Relaxed crystal structures

K2GeTeO6 (R3), relaxed in r2SCANh:
{"group": "R3", "cell": {"a": 5.165, "c": 18.316}, "sites": [["K", "3a", 0, 0, 0], ["K", "3a", 0, 0, 0.2856], ["Ge", "3a", 0, 0, 0.4777], ["Te", "3a", 0, 0, 0.8071], ["O", "9b", 0.0061, 0.3995, 0.0826], ["O", "9b", 0.0631, 0.7295, 0.535]]}

Li2GeTeO6 (R3), relaxed in r2SCANh:
{"group": "R3", "cell": {"a": 4.991, "c": 14.289}, "sites": [["Li", "3a", 0, 0, 0.002], ["Li", "3a", 0, 0, 0.2672], ["Ge", "3a", 0, 0, 0.4727], ["Te", "3a", 0, 0, 0.7926], ["O", "9b", 0.014, 0.3752, 0.0575], ["O", "9b", 0.0391, 0.6994, 0.5394]]}

Li2HfTeO6 (R3), relaxed in r2SCANh:
{"group": "R3", "cell": {"a": 5.138, "c": 13.786}, "sites": [["Li", "3a", 0, 0, 0.29], ["Li", "3a", 0, 0, 0.7998], ["Hf", "3a", 0, 0, 0.0143], ["Te", "3a", 0, 0, 0.5103], ["O", "9b", 0.0489, 0.3596, 0.0918], ["O", "9b", 0.6719, 0.9626, 0.5848]]}

Ba2MgTeO6 (Fm-3m), relaxed in r2SCANh:
{"group": "Fm-3m", "cell": {"a": 8.115}, "sites": [["Ba", "8c", 0.25, 0.25, 0.25], ["Mg", "4b", 0.5, 0.5, 0.5], ["Te", "4a", 0, 0, 0], ["O", "24e", 0.2378, 0, 0]]}

Pb2MgTeO6 (R-3), relaxed in r2SCANh:
{"group": "R-3", "cell": {"a": 5.647, "c": 13.741}, "sites": [["Pb", "6c", 0, 0, 0.2486], ["Mg", "3b", 0, 0, 0.5], ["Te", "3a", 0, 0, 0], ["O", "18f", 0.1248, 0.3174, 0.0807]]}

Pb2ZnTeO6 (R-3), relaxed in r2SCANh:
{"group": "R-3", "cell": {"a": 5.677, "c": 13.726}, "sites": [["Pb", "6c", 0, 0, 0.2476], ["Zn", "3b", 0, 0, 0.5], ["Te", "3a", 0, 0, 0], ["O", "18f", 0.1138, 0.3147, 0.0812]]}

Pb2MgTeO6 (R3), relaxed in r2SCANh:
{"group": "R3", "cell": {"a": 5.645, "c": 13.82}, "sites": [["Pb", "3a", 0, 0, 0.261], ["Pb", "3a", 0, 0, 0.7614], ["Mg", "3a", 0, 0, 0.5029], ["Te", "3a", 0, 0, -0.0007], ["O", "9b", 0.1351, 0.3241, 0.0759], ["O", "9b", 0.8725, 0.687, 0.9158]]}

Tl2HfTeO6 (Fm-3m), relaxed in r2SCANh:
{"group": "Fm-3m", "cell": {"a": 8.109}, "sites": [["Tl", "8c", 0.25, 0.25, 0.25], ["Hf", "4b", 0.5, 0.5, 0.5], ["Te", "4a", 0, 0, 0], ["O", "24e", 0.2393, 0, 0]]}
